Hexagonal BaSrAu4 from first principles

The starting structure is a guess, made by putting other elements into another crystal's structure, and relaxing or resizing it with learned potentials.

Method
Structure relaxed by r2SCAN in our DFT code. Relaxed separately: PBEsol (our DFT code).

Computing times, on virtual CPUs of a shared AMD EPYC server
Method | k-points | One run
r2SCAN (our DFT code) | 8×8×4 | 39 s on 1 CPU
PBEsol (our DFT code) | 8×8×4 | 21 s on 1 CPU
SCAN (GPAW) | 8×8×4 | not given
rMS-RPBEl (VASP) | 8×8×4 | not given
HSE06 (our DFT code) | 7×7×3 | 48 s on 4 CPUs
HSE12 (our DFT code) | 7×7×3 | 52 s on 4 CPUs
One run is the wall time to compute the 6-atom cell from scratch, at fixed geometry with those k-points, plus any analysis of its bands, orbitals and charges, which differs between methods.

The plasma energy is the unscreened one, from the bands' slopes on the Fermi surface, which was sampled on a fine grid of its own, and not on the k-mesh. It is not the plasmon's energy, which is shifted by transitions between bands. Among metals that have been measured, Drude fits to optical data mostly come within 10% of such values for simple and noble metals. They are up to about 40% lower for transition metals and their compounds, and lower still for strongly correlated ones. The mean over directions is a root mean square, and can be far from the value in any one direction: here the values in the basal plane and along c differ by a factor of up to 1.6. Spin-orbit coupling can matter with Au: in tests on metals with 5d elements, it lowered the plasma energy by 5% typically and 17% at most. The product ρλ of resistivity and mean free path follows from the Fermi surface alone, which was sampled on a fine grid of its own, and not on the k-mesh. It assumes one mean free path λ for all electrons, and gives neither ρ nor λ by itself. The smaller it is, the less resistivity a thin film's or wire's surfaces add. As a guide to real films it is rough: among metals that have been measured, fits to resistivity against thickness match it for some, and are larger for most, at times tenfold. The mean over directions is a harmonic one, and can be far from the value in any one direction: here the values in the basal plane and along c differ by a factor of up to 2.3. Spin-orbit coupling can matter with Au: in tests on W and Pt, it raised ρλ by 10 to 25%.

Properties
Formation energy (eV/atom): r2SCAN gives −0.809, PBEsol gives −0.681
Volume per atom (Å³): r2SCAN gives 26.85, PBEsol gives 25.81
Drude plasma energy (mean over directions), in eV: r2SCAN gives 4.47, PBEsol gives 4.48
Resistivity times mean free path, ρλ (mean over directions), in 10⁻¹⁶ Ω m²: r2SCAN gives 21.8, PBEsol gives 20.7

It has no band gap in r2SCAN. It has none in HSE06 or HSE12 either.

Stability
At 0 K, PBEsol finds an imaginary vibration in a supercell of 864 atoms, which may only come from too few k-points, though PBEsol in the program VASP finds no imaginary vibration at the zone centre.

Structure
Hexagonal, P6/mmm (No. 191), with a = 4.796 Å, c = 8.088 Å
Sr 1b (0, 0, 1/2)
Ba 1a (0, 0, 0)
Au 4h (1/3, 2/3, 0.269)